Relaxed structures from a DFT study of an O vacancy near the interface of amorphous Al2O3 on amorphous InGaZn4O7

They can include metastable forms and reference structures, such as a clean host or a free molecule. Learned potentials proposed many of the starting structures, and made any amorphous part.

A periodic cell (Al52Ga11In11O154Zn44, charge +1, net moment 1 μB), relaxed in HSE06:
272
Lattice="11 0 0 0 11 0 0 0 25.5228" pbc="T T T"
Al 3.617 1.395 0.037
Zn 3.594 4.452 0.018
O 8.539 7.769 0.141
Zn 0.555 1.397 0.175
O 5.563 3.986 0.154
Al 10.669 4.63 0.35
Zn 2.198 7.01 0.395
Zn 10.493 7.929 0.406
Zn 5.082 8.658 0.358
Ga 6.653 0.518 0.486
In 7.542 5.832 0.641
O 6.991 9.745 0.56
O 3.195 8.869 0.775
Zn 8.63 2.307 1.4
O 2.997 5.637 1.422
O 6.007 7.217 1.397
O 3.976 1.897 1.692
O 10.44 1.573 1.824
O 6.886 1.377 2.09
O 7.788 3.992 2.051
O 10.859 4.508 2.133
O 0.883 7.61 2.084
In 7.749 8.459 2.091
In 5.741 3.215 2.253
Zn 4.468 6.535 2.37
O 8.67 6.604 2.538
Zn 1.377 5.707 2.587
Zn 2.376 8.908 2.633
Zn 10.73 10.907 2.785
O 9.545 9.367 2.93
Ga 3.071 0.973 3.036
O 1.693 10.698 3.04
Zn 0.345 2.806 3.156
O 4.895 4.888 3.297
Zn 10.496 7.698 3.517
In 8.962 4.837 3.624
O 3.806 7.911 3.629
O 6.965 9.57 3.63
O 4.423 0.015 3.814
Zn 6.333 0.637 3.829
O 2.192 2.455 3.793
O 5.553 2.541 4.354
Zn 5.296 8.94 4.438
O 1.972 5.454 4.455
In 3.468 3.863 4.612
Ga 8.657 9.991 4.584
O 10.227 3.397 4.696
O 10.288 0.149 4.779
Zn 5.78 5.721 4.831
O 0.952 8.37 4.84
O 9.989 6.302 5.022
Zn 2.632 7.294 5.092
Zn 1.036 10.319 5.188
O 7.678 0.403 5.341
O 7.602 5.015 5.272
O 6.37 7.368 5.566
Zn 4.294 0.498 5.688
In 0.4 4.829 5.755
O 8.948 8.613 5.776
Zn 9.432 1.54 5.909
Ga 8.144 6.85 5.915
O 4.658 4.637 6.073
O 2.441 0.243 6.185
In 6.466 3.214 6.17
O 5.045 9.725 6.204
In 10.774 7.923 6.57
O 1.825 3.587 6.694
O 3.26 7.679 6.876
Zn 6.639 10.768 6.887
O 5.404 1.436 7.01
Zn 1.533 1.673 6.99
O 8.207 2.44 7.128
Zn 5.369 8.105 7.231
O 0.803 9.45 7.443
Zn 2.857 9.582 7.363
O 0.554 6.158 7.46
O 10.734 1.453 7.586
O 8.743 6.873 7.739
Zn 4.689 5.108 7.957
O 6.251 4.007 8.182
Zn 2.31 6.813 8.291
O 6.814 9.588 8.407
Zn 4.254 1.165 8.548
Zn 9.724 2.835 8.523
Ga 1.992 3.83 8.541
O 5.618 6.726 8.54
Zn 0.076 10.796 8.586
Zn 7.013 2.336 8.786
Zn 7.324 5.579 8.823
O 3.889 10.266 8.892
O 2.622 2.139 8.952
Zn 10.246 5.7 9.013
O 3.131 5.129 9.135
In 8.364 8.46 9.162
O 8.798 4.409 9.335
O 0.421 3.993 9.431
O 9.585 10.066 9.693
O 5.709 1.332 9.908
O 2.231 7.747 9.935
Zn 5.725 10.177 10.019
O 8.606 1.95 10.056
O 1.265 10.945 10.197
O 7.542 7.044 10.423
O 10.35 7.084 10.4
Zn 5.558 7.228 10.405
In 2.911 9.573 10.635
Ga 8.597 0.283 10.791
In 2.215 1.666 11.007
Ga 8.467 3.563 11.094
Zn 3.465 5.092 11.195
Ga 1.007 7.227 11.173
O 4.778 8.792 11.231
O 6.645 3.773 11.297
Zn 10.954 10.102 11.345
O 7.22 10.253 11.286
Ga 5.457 2.357 11.393
Zn 0.477 4.283 11.4
O 3.785 3.161 11.627
O 3.475 0.232 11.834
O 9.669 4.752 11.822
Zn 8.897 6.839 11.808
O 4.943 6.091 11.936
O 1.717 5.712 12.046
O 9.732 0.242 12.231
O 0.727 2.515 12.172
O 0.962 8.754 12.188
Zn 6.432 5.153 12.697
O 8.457 2.48 12.902
Zn 4.727 7.791 12.996
O 5.672 1.459 13.081
Zn 7.55 9.662 13.054
Ga 10.184 1.818 13.176
O 8.938 8.305 13.308
Al 4.131 0.461 13.435
O 8.008 5.952 13.484
Zn 4.217 3.284 13.844
Zn 9.704 5.043 13.75
O 2.978 7.521 13.846
Zn 10.817 8.5 13.772
Ga 7.085 2.279 14.113
Al 1.986 6.063 14.073
O 6.291 8.292 14.136
O 3.219 1.66 14.226
Zn 1.533 2.545 14.204
O 6.123 3.924 14.241
O 0.171 6.495 14.177
O 2.641 4.41 14.301
O 0.251 0.987 14.382
O 10.525 3.491 14.431
O 4.165 9.948 14.391
Al 7.807 7.321 14.615
O 7.085 10.606 14.715
Al 2.817 8.829 15.006
O 1.119 9.371 15.093
Al 5.707 9.636 15.365
Al 0.313 10.868 15.669
O 7.764 1.831 15.806
Al 5.936 4.74 15.897
O 4.347 5.612 15.925
O 6.853 6.368 15.867
O 9.233 7.609 15.878
O 1.827 6.308 16.018
Al 0.068 6.723 15.99
O 9.618 10.316 16.023
Al 8.034 0.114 16.076
O 4.606 3.184 16.111
Al 10.79 3.668 16.135
Al 3.088 4.26 16.134
O 1.522 3.195 16.271
O 3.565 8.422 16.55
O 10.211 5.302 16.584
O 5.241 0.12 16.65
O 7.449 4.193 16.877
O 6.459 8.901 16.878
Al 9.682 8.854 17.027
O 0.825 0.549 17.121
Al 4.856 1.797 17.141
Al 3.399 6.469 17.24
O 9.826 2.846 17.284
Al 6.484 7.198 17.386
Al 7.941 2.556 17.523
Al 8.676 5.288 17.518
Al 1.606 1.969 17.579
O 7.658 0.026 17.825
O 3.019 4.754 17.871
O 3.293 1.62 17.965
Al 5.98 10.312 18.076
O 6.173 2.469 18.189
O 5.09 6.542 18.239
Al 3.271 8.874 18.226
O 7.818 6.586 18.38
O 2.583 7.332 18.628
O 9.475 9.448 18.67
O 1.088 2.97 18.932
O 4.927 9.067 18.937
O 2.437 10.206 18.919
O 8.746 1.926 19.131
Al 10.188 3.057 19.135
O 9.187 4.588 19.115
Al 8.919 0.166 19.262
O 5.204 0.426 19.428
Al 3.423 0.621 19.421
Al 2.514 4.23 19.456
Al 5.754 3.167 19.742
Al 5.188 6.061 19.939
O 6.445 4.803 20.022
O 1.145 5.341 20.042
O 3.931 3.102 20.095
Al 8.17 5.668 20.104
Al 10.027 8.569 20.074
O 10.678 0.27 20.243
O 0.738 8.463 20.151
Al 1.977 7.029 20.296
O 9.226 7.102 20.402
Al 1.24 10.194 20.391
O 3.601 5.631 20.573
O 7.73 10.774 20.572
Al 4.83 8.769 20.663
O 2.385 0.575 20.855
Al 6.155 0.484 21.002
O 10.557 3.037 20.953
O 3.151 8.453 21.045
O 5.802 7.334 21.055
O 5.935 2.226 21.229
Al 0.596 4.383 21.405
Al 10.772 1.427 21.679
O 9.55 9.225 21.66
O 5.231 10.101 21.671
Al 4.229 2.715 21.878
O 2.22 3.794 22.027
O 8.407 5.592 21.987
O 1.82 6.647 22.12
Al 9.015 7.344 22.159
Al 8.414 10.497 22.234
O 0.927 10.155 22.375
O 9.235 1.143 22.504
Al 3.286 5.396 22.467
Al 2.319 0.392 22.637
O 3.95 1.212 22.793
O 4.704 4.163 22.823
Al 2.908 8.107 22.781
O 6.826 0.393 22.939
O 10.807 4.829 22.948
O 7.609 8.009 22.941
O 1.046 1.686 22.99
Al 5.961 7.293 23.029
O 4.207 6.905 23.086
Al 8.974 4.633 23.321
O 10.426 7.513 23.25
O 7.574 3.436 23.385
Al 10.611 9.34 23.366
Al 5.023 10.617 23.406
Al 7.908 1.713 23.521
O 3.229 9.895 23.513
Al 0.811 6.373 23.645
Al 1.644 3.336 23.783
O 8.946 9.972 23.898
Al 6.058 4.287 23.969
O 2.288 5.142 24.068
O 6.535 5.955 24.146
O 5.743 8.918 24.067
O 1.909 7.894 24.231
Al 7.682 8.907 24.537
O 3.021 2.792 24.77
Al 2.103 9.612 25.026
O 5.048 0.456 25.08
O 0.401 3.228 25.119
O 9.07 4.788 25.106
O 0.283 9.566 25.084
O 8.008 1.502 25.243
O 0.331 6.184 25.412
O 2.171 0.367 25.505

A periodic cell (Al52Ga11In11O154Zn44), relaxed in HSE06:
272
Lattice="11 0 0 0 11 0 0 0 25.5228" pbc="T T T"
Al 3.615 1.345 0.028
Zn 3.564 4.39 0.032
Zn 0.556 1.344 0.18
O 5.511 3.881 0.16
O 8.559 7.762 0.163
Al 10.687 4.59 0.324
Zn 2.24 6.972 0.349
Zn 10.516 7.908 0.418
Zn 5.087 8.634 0.358
Ga 6.64 0.498 0.492
O 6.999 9.729 0.561
In 7.572 5.828 0.657
O 3.197 8.84 0.761
Zn 8.618 2.294 1.41
O 2.997 5.615 1.417
O 6.009 7.204 1.412
O 3.957 1.857 1.687
O 10.436 1.557 1.823
O 6.867 1.361 2.098
O 7.772 3.979 2.056
O 10.872 4.482 2.107
O 0.868 7.604 2.09
In 7.748 8.454 2.1
In 5.72 3.197 2.258
Zn 4.462 6.525 2.374
O 8.652 6.587 2.542
Zn 1.365 5.705 2.566
Zn 2.369 8.902 2.602
Zn 10.721 10.9 2.794
O 9.538 9.362 2.94
Ga 3.059 0.964 3.048
O 1.683 10.686 3.042
Zn 0.338 2.8 3.15
O 4.874 4.877 3.304
Zn 10.495 7.701 3.537
In 8.94 4.827 3.632
O 3.797 7.917 3.616
O 6.959 9.581 3.627
O 4.404 0.019 3.846
O 2.183 2.453 3.792
Zn 6.31 0.645 3.852
O 5.551 2.546 4.358
O 1.962 5.466 4.441
Zn 5.293 8.94 4.439
In 3.443 3.863 4.634
Ga 8.64 10.006 4.586
O 10.215 3.405 4.681
O 10.274 0.158 4.782
Zn 5.761 5.714 4.832
O 0.925 8.382 4.865
O 9.964 6.308 5.016
Zn 2.612 7.318 5.078
Zn 1.021 10.327 5.191
O 7.585 5.016 5.279
O 7.672 0.419 5.353
O 6.348 7.366 5.559
Zn 4.26 0.468 5.733
In 0.391 4.836 5.735
O 8.926 8.626 5.77
Zn 9.42 1.535 5.941
Ga 8.125 6.861 5.904
O 4.643 4.64 6.085
O 2.407 0.225 6.213
In 6.449 3.219 6.184
O 5.094 9.74 6.197
In 10.742 7.941 6.594
O 1.807 3.588 6.678
O 3.246 7.731 6.851
Zn 6.635 10.806 6.913
O 5.373 1.458 7.024
Zn 1.52 1.665 7.041
O 8.189 2.454 7.146
Zn 5.323 8.131 7.232
O 0.563 6.165 7.418
O 0.738 9.466 7.498
Zn 2.764 9.589 7.461
O 10.703 1.471 7.604
O 8.738 6.913 7.726
Zn 4.69 5.122 7.974
O 6.261 4.048 8.189
Zn 2.326 6.793 8.245
Ga 1.977 3.84 8.533
O 5.607 6.762 8.542
O 6.773 9.658 8.457
Zn 4.242 1.187 8.586
Zn 9.706 2.862 8.553
Zn 0.045 10.832 8.658
Zn 6.997 2.374 8.809
Zn 7.316 5.634 8.836
O 2.564 2.127 8.906
O 3.841 10.304 8.93
Zn 10.256 5.726 8.961
O 3.123 5.127 9.12
In 8.335 8.519 9.137
O 8.795 4.473 9.349
O 0.402 4.018 9.425
O 9.512 10.127 9.708
O 5.689 1.412 9.942
O 2.368 7.745 9.866
O 8.565 2.047 10.084
Zn 5.711 10.246 10.099
O 10.468 7.123 10.281
O 1.183 10.968 10.265
O 7.551 7.099 10.416
Zn 5.541 7.281 10.406
In 2.859 9.617 10.701
Ga 8.573 0.376 10.829
In 2.154 1.694 10.991
Ga 8.432 3.68 11.115
Ga 1.106 7.266 11.078
Zn 3.485 5.107 11.244
O 4.774 8.846 11.25
Ga 5.415 2.471 11.41
O 6.615 3.893 11.371
Zn 0.417 4.408 11.389
Zn 10.795 9.976 11.411
O 7.182 10.398 11.382
O 3.715 3.184 11.516
Zn 8.997 6.958 11.733
O 3.488 0.318 11.833
O 9.607 4.932 11.851
O 4.963 6.145 11.955
O 1.723 5.772 12.059
O 1.208 8.816 12.058
O 9.802 0.434 12.174
O 0.739 2.666 12.161
O 9.415 8.654 12.658
Zn 6.486 5.298 12.795
O 8.471 2.639 12.905
Zn 4.751 7.852 12.99
Zn 7.758 9.589 13.033
O 5.641 1.63 13.149
Ga 10.2 1.98 13.13
Al 4.124 0.542 13.432
O 8.018 6.238 13.628
Zn 0.027 8.577 13.705
Zn 9.682 5.277 13.802
O 3.024 7.541 13.891
Ga 7.129 2.415 14.134
Zn 4.315 3.264 14.094
Al 2.012 6.085 14.051
O 6.365 8.328 14.117
Zn 1.572 2.708 14.162
O 0.231 6.665 14.232
O 3.195 1.674 14.297
O 2.735 4.449 14.258
O 4.238 9.991 14.35
O 0.22 1.243 14.411
O 10.555 3.732 14.408
O 6.192 4.065 14.353
O 7.24 10.63 14.63
O 1.243 9.621 14.868
Al 7.603 7.323 14.986
Al 2.866 8.925 14.953
Al 5.806 9.768 15.26
Al 0.386 0.016 15.565
O 7.819 1.871 15.781
O 9.116 7.823 15.852
Al 8.159 0.158 16.006
O 4.351 5.708 16.029
O 1.814 6.05 16.009
O 9.751 10.408 15.975
Al 10.771 3.797 16.126
Al 5.899 4.785 16.065
Al 0.158 6.756 16.067
O 4.589 3.256 16.178
Al 2.974 4.448 16.165
O 6.846 6.38 16.244
O 1.503 3.277 16.274
O 5.339 0.169 16.559
O 10.098 5.43 16.595
O 3.152 8.422 16.604
O 6.349 8.897 16.706
O 7.392 4.152 16.978
Al 9.904 8.933 16.971
O 0.919 0.561 17.065
Al 4.843 1.785 17.118
O 9.858 2.888 17.251
Al 3.47 6.522 17.4
Al 1.625 2.02 17.543
Al 7.969 2.537 17.526
Al 8.533 5.375 17.541
O 7.745 0 17.741
Al 6.41 7.467 17.808
Al 1.847 8.669 17.802
O 3.288 1.535 17.947
O 3.061 4.749 17.943
Al 6.088 10.247 17.978
O 6.171 2.334 18.211
O 4.982 6.606 18.445
O 7.753 6.589 18.581
O 2.33 7.204 18.598
O 9.535 9.426 18.65
O 2.193 10.03 18.837
O 1.094 2.951 18.937
O 8.796 1.895 19.082
Al 10.193 3.082 19.102
O 9.153 4.576 19.097
O 6.008 8.83 19.089
Al 8.948 0.135 19.23
Al 3.318 0.327 19.241
O 5.079 0.124 19.318
Al 2.504 4.198 19.495
Al 5.731 3.1 19.717
O 6.431 4.696 20.048
O 3.939 3.114 20.106
O 1.122 5.298 20.074
Al 5.174 5.939 20.07
Al 9.996 8.502 20.066
Al 8.165 5.625 20.151
O 0.719 8.411 20.168
O 10.669 0.255 20.264
Al 2.007 6.965 20.325
Al 1.169 10.146 20.422
O 9.319 6.998 20.463
O 7.759 10.809 20.549
O 3.554 5.582 20.627
Al 5.046 8.641 20.563
Al 6.104 0.341 20.846
O 2.444 0.412 20.783
O 10.521 3.031 20.942
O 3.315 8.328 20.96
O 5.9 2.063 21.137
O 5.849 7.153 21.187
Al 0.559 4.362 21.421
O 9.51 9.188 21.641
Al 10.74 1.43 21.664
O 5.298 9.986 21.652
Al 4.26 2.629 21.84
O 2.178 3.767 22.037
O 8.362 5.547 22.02
O 1.832 6.642 22.132
Al 9.02 7.295 22.186
Al 8.404 10.492 22.22
O 0.94 10.081 22.358
O 9.233 1.131 22.523
Al 3.274 5.335 22.499
Al 2.345 0.322 22.572
Al 2.977 8.065 22.733
O 3.954 1.149 22.765
O 4.708 4.079 22.813
O 1.066 1.621 22.922
O 6.836 0.324 22.987
O 10.777 4.82 22.957
O 7.628 7.928 23.007
Al 5.971 7.212 23.076
O 4.208 6.822 23.152
Al 8.948 4.587 23.337
O 10.432 7.494 23.263
O 7.551 3.38 23.399
Al 10.61 9.308 23.362
Al 5.066 10.566 23.373
Al 7.896 1.66 23.543
O 3.254 9.846 23.47
Al 0.816 6.36 23.643
Al 1.642 3.268 23.761
O 8.959 9.946 23.885
Al 6.036 4.216 23.998
O 2.274 5.091 24.079
O 5.75 8.866 24.077
O 6.53 5.876 24.212
O 1.937 7.87 24.205
Al 7.695 8.889 24.543
O 3.006 2.735 24.759
Al 2.116 9.57 24.987
O 5.044 0.411 25.071
O 0.386 3.167 25.084
O 9.073 4.747 25.117
O 0.295 9.535 25.071
O 8.013 1.472 25.265
O 0.344 6.157 25.412
O 2.171 0.318 25.488

A periodic cell (Al52Ga11In11O154Zn44), relaxed in HSE06:
272
Lattice="11 0 0 0 11 0 0 0 25.5228" pbc="T T T"
Al 3.614 1.375 0.03
Zn 3.578 4.431 0.025
O 8.54 7.759 0.136
Zn 0.549 1.376 0.173
O 5.55 3.967 0.163
Al 10.66 4.612 0.347
Zn 5.075 8.642 0.345
Zn 2.189 6.997 0.403
Zn 10.49 7.919 0.417
Ga 6.649 0.501 0.486
O 6.996 9.731 0.543
In 7.54 5.821 0.65
O 3.191 8.856 0.772
Zn 8.623 2.282 1.403
O 2.985 5.622 1.425
O 5.99 7.209 1.389
O 3.969 1.876 1.686
O 10.433 1.552 1.822
O 6.875 1.356 2.09
O 7.784 3.963 2.054
O 10.849 4.493 2.131
O 0.874 7.598 2.098
In 7.743 8.45 2.081
In 5.734 3.2 2.255
Zn 4.457 6.526 2.372
O 8.62 6.576 2.522
Zn 1.364 5.693 2.592
Zn 2.373 8.909 2.631
Zn 10.741 10.888 2.797
O 9.539 9.355 2.918
Ga 3.056 0.962 3.036
O 1.689 10.691 3.004
Zn 0.332 2.787 3.153
O 4.879 4.875 3.294
Zn 10.498 7.707 3.548
In 8.952 4.822 3.622
O 3.794 7.906 3.625
O 6.952 9.572 3.608
O 4.402 0.016 3.832
Zn 6.305 0.638 3.842
O 2.182 2.45 3.783
O 5.556 2.543 4.349
Zn 5.3 8.919 4.438
O 1.97 5.444 4.455
In 3.457 3.845 4.621
Ga 8.631 9.993 4.566
O 10.214 3.375 4.691
O 10.265 0.14 4.777
Zn 5.763 5.699 4.828
O 0.92 8.358 4.876
O 9.984 6.276 4.997
Zn 2.609 7.301 5.085
O 7.663 0.4 5.342
O 7.591 5.011 5.272
Zn 0.955 10.287 5.302
O 6.339 7.355 5.553
Zn 4.25 0.446 5.719
In 0.398 4.8 5.742
O 8.931 8.591 5.718
Zn 9.42 1.525 5.928
Ga 8.115 6.846 5.89
O 4.649 4.62 6.079
O 2.405 0.205 6.218
In 6.452 3.195 6.18
O 5.086 9.722 6.191
In 10.72 7.884 6.605
O 1.817 3.559 6.695
O 3.24 7.706 6.861
Zn 6.627 10.791 6.907
O 5.363 1.438 7.008
Zn 1.525 1.643 7.05
O 8.189 2.425 7.138
Zn 5.324 8.12 7.236
O 0.565 6.123 7.431
O 0.709 9.467 7.441
Zn 2.762 9.561 7.454
O 10.71 1.437 7.605
O 8.762 6.913 7.702
Zn 4.7 5.099 7.965
O 6.269 4.021 8.182
Zn 2.329 6.756 8.251
O 6.769 9.632 8.446
Zn 9.717 2.827 8.546
Ga 1.99 3.804 8.547
O 5.619 6.734 8.525
Zn 4.244 1.141 8.574
Zn 0.045 10.799 8.674
Zn 7.011 2.353 8.813
Zn 7.333 5.596 8.837
O 2.584 2.099 8.943
O 3.829 10.266 8.921
Zn 10.281 5.679 8.997
O 3.141 5.093 9.127
In 8.332 8.496 9.132
O 8.813 4.433 9.335
O 0.425 3.979 9.447
O 9.522 10.083 9.717
O 5.7 1.359 9.919
O 2.326 7.717 9.863
O 8.586 1.998 10.072
Zn 5.717 10.211 10.108
O 10.459 7.092 10.302
O 1.176 10.919 10.28
O 7.557 7.056 10.389
Zn 5.551 7.244 10.392
In 2.849 9.574 10.695
Ga 8.589 0.335 10.836
In 2.164 1.639 11.013
Ga 8.467 3.618 11.12
Ga 1.094 7.232 11.108
Zn 3.486 5.07 11.221
O 4.764 8.802 11.221
O 6.638 3.822 11.303
Ga 5.448 2.394 11.402
Zn 0.458 4.338 11.418
O 7.2 10.346 11.385
Zn 10.793 9.921 11.462
O 3.764 3.153 11.598
Zn 8.99 6.935 11.727
O 3.511 0.267 11.815
O 9.651 4.853 11.843
O 4.96 6.104 11.932
O 1.739 5.735 12.06
O 1.206 8.77 12.103
O 9.8 0.388 12.196
O 0.757 2.593 12.188
Zn 6.478 5.206 12.716
O 9.417 8.622 12.702
O 8.457 2.555 12.896
Zn 4.709 7.818 12.963
O 5.674 1.515 13.108
Zn 7.776 9.612 13.08
Ga 10.198 1.925 13.179
Al 4.146 0.485 13.422
O 8.022 6.176 13.464
Zn 9.739 5.266 13.789
Zn 0.02 8.519 13.791
Zn 4.263 3.259 13.924
O 3.017 7.518 13.909
Ga 7.119 2.302 14.123
Al 2.024 6.06 14.067
O 6.279 8.317 14.078
O 3.216 1.648 14.243
Zn 1.567 2.606 14.179
O 6.17 3.957 14.257
O 2.679 4.406 14.263
O 0.261 6.587 14.289
O 10.51 3.639 14.383
O 4.221 9.97 14.369
O 0.219 1.154 14.453
O 7.178 10.575 14.694
Al 7.535 7.261 14.766
Al 2.878 8.892 14.998
O 1.253 9.559 14.964
Al 5.759 9.68 15.322
Al 0.375 10.952 15.662
O 7.804 1.796 15.8
O 8.748 7.956 15.753
O 6.717 6.285 15.938
Al 5.886 4.667 15.952
O 4.345 5.597 15.967
O 9.735 10.366 16.038
Al 8.128 0.067 16.064
O 4.6 3.192 16.104
Al 10.777 3.744 16.087
Al 3.012 4.351 16.143
O 1.923 6.097 16.083
Al 0.27 6.774 16.193
O 1.503 3.255 16.271
O 10.169 5.389 16.534
O 5.243 0.148 16.608
O 3.476 8.401 16.57
O 7.457 4.165 16.88
Al 9.793 8.758 16.896
O 6.294 8.869 16.858
O 0.897 0.589 17.128
Al 4.856 1.803 17.133
O 9.843 2.922 17.262
Al 3.454 6.439 17.307
Al 6.476 7.2 17.426
Al 7.965 2.537 17.494
Al 8.687 5.254 17.531
Al 1.632 2.027 17.57
O 7.64 10.95 17.79
O 3.086 4.708 17.938
O 3.308 1.637 17.976
Al 5.941 10.292 18.029
O 6.186 2.455 18.182
Al 3.224 8.859 18.236
O 5.091 6.545 18.297
O 7.808 6.545 18.391
O 9.516 9.414 18.601
O 2.581 7.299 18.659
O 4.885 9.069 18.943
O 2.414 10.2 18.93
O 8.794 1.856 19.05
O 1.1 2.971 18.955
Al 10.203 3.033 19.115
O 9.185 4.554 19.131
Al 8.922 0.089 19.192
O 5.199 0.418 19.409
Al 3.412 0.615 19.417
Al 2.53 4.214 19.509
Al 5.756 3.136 19.738
O 6.441 4.771 20.04
Al 5.186 6.027 19.977
Al 10.026 8.539 20.015
O 3.942 3.06 20.133
O 1.137 5.337 20.055
Al 8.169 5.645 20.103
O 10.688 0.247 20.25
O 0.737 8.447 20.17
Al 1.952 7.021 20.316
O 9.242 7.068 20.39
Al 1.228 10.184 20.394
O 7.744 10.756 20.545
O 3.605 5.586 20.607
Al 4.817 8.748 20.658
O 2.393 0.554 20.868
O 10.539 3.019 20.946
Al 6.166 0.448 20.967
O 5.794 7.317 21.07
O 3.149 8.423 21.061
O 5.968 2.191 21.225
Al 0.566 4.372 21.403
O 9.545 9.192 21.628
Al 10.769 1.411 21.668
O 5.234 10.084 21.657
Al 4.28 2.669 21.891
O 2.185 3.792 22.028
O 8.393 5.584 21.985
O 1.817 6.629 22.135
Al 9.021 7.341 22.138
Al 8.43 10.481 22.205
O 0.929 10.134 22.388
O 9.234 1.129 22.497
Al 3.273 5.364 22.479
Al 2.318 0.37 22.643
O 3.96 1.184 22.806
O 4.7 4.126 22.839
Al 2.913 8.078 22.792
O 6.833 0.36 22.932
O 10.785 4.819 22.95
O 7.612 7.984 22.94
O 1.043 1.667 22.986
Al 5.962 7.271 23.03
O 4.207 6.871 23.104
O 10.423 7.498 23.247
Al 8.954 4.629 23.323
O 7.566 3.416 23.39
Al 10.615 9.318 23.362
Al 5.031 10.597 23.395
Al 7.905 1.689 23.515
O 3.235 9.868 23.513
Al 0.801 6.355 23.649
Al 1.634 3.313 23.777
O 8.955 9.953 23.875
Al 6.054 4.266 23.984
O 2.276 5.119 24.078
O 5.743 8.898 24.058
O 6.538 5.932 24.152
O 1.905 7.875 24.239
Al 7.688 8.894 24.523
O 3.012 2.773 24.768
Al 2.099 9.594 25.02
O 5.047 0.435 25.077
O 0.392 3.209 25.116
O 9.06 4.773 25.109
O 0.279 9.547 25.087
O 8.004 1.483 25.239
O 0.321 6.169 25.417
O 2.166 0.351 25.479
